Relaxed point defects in BMn2Pt6 (Fm-3m)

Each is one defect in a periodic cell, named by the atoms that it adds and removes. Nearby atoms may have rearranged, and its site needn't be the most stable one. Unless it was free, the lattice is the bulk crystal's, which may come from another functional.

One Mn vacancy (B6Mn11Pt36, net moment 53.6 μB), relaxed in r2SCAN:
53
Lattice="8.0642 -4.0321 4.0321 8.0642 4.0321 -4.0321 -4.0321 4.0321 8.0642" pbc="T T T"
Mn 6.045 2.016 -2.017
Mn 10.082 2.038 -2.015
Pt 8.059 4.036 -1.945
B 0.02 0.026 0.022
Pt 2.086 0.004 -0.001
Pt 14.057 0.004 0.003
Pt 4.027 1.945 -0.003
Pt 12.093 1.964 0.002
Pt 8.059 2.075 0.002
B 4.006 4.011 0.021
Pt 6.095 4.027 0.005
Pt 4.028 0.005 1.944
Mn 6.047 -2.004 2.029
Mn 10.082 -2.018 2.031
Pt 12.095 -0.001 1.962
Mn 6.024 2.018 2.014
Mn 10.08 2.016 2.016
Pt 8.059 4.03 1.957
Mn 6.045 6.049 2.016
Pt 8.058 0.002 2.075
Pt 4.027 4.035 2.087
Pt 8.062 -1.943 4.034
Pt 1.941 0.004 4.028
B 4.004 0.022 4.01
Pt 6.094 0.005 4.027
Pt 10.007 -0.001 4.033
Pt -0.005 1.945 4.028
Pt 8.058 1.957 4.03
Pt 4.028 2.088 4.027
Pt 12.095 2.07 4.033
B 0.02 4.01 4.006
Pt 2.086 4.033 4.028
Pt 5.989 4.04 4.035
B 8.068 4.033 4.035
Pt 10.145 4.032 4.036
Pt 4.034 6.001 4.037
Mn 6.06 -2.016 6.048
Pt 8.062 -0.002 5.975
Mn 2.017 2.015 6.026
Mn 6.047 2.003 6.036
Pt 4.038 4.037 5.987
Pt 4.029 -0.002 6.101
Mn 10.082 2.001 6.05
Pt 0.002 4.027 6.095
Pt 8.068 4.033 6.112
Pt 5.993 -0.003 8.06
Pt 4.036 1.952 8.063
Pt 0.005 2.077 8.059
Pt 8.068 2.069 8.063
Pt 1.957 4.029 8.057
B 4.036 4.029 8.063
Pt 6.113 4.029 8.065
Pt 4.036 0.001 10.028
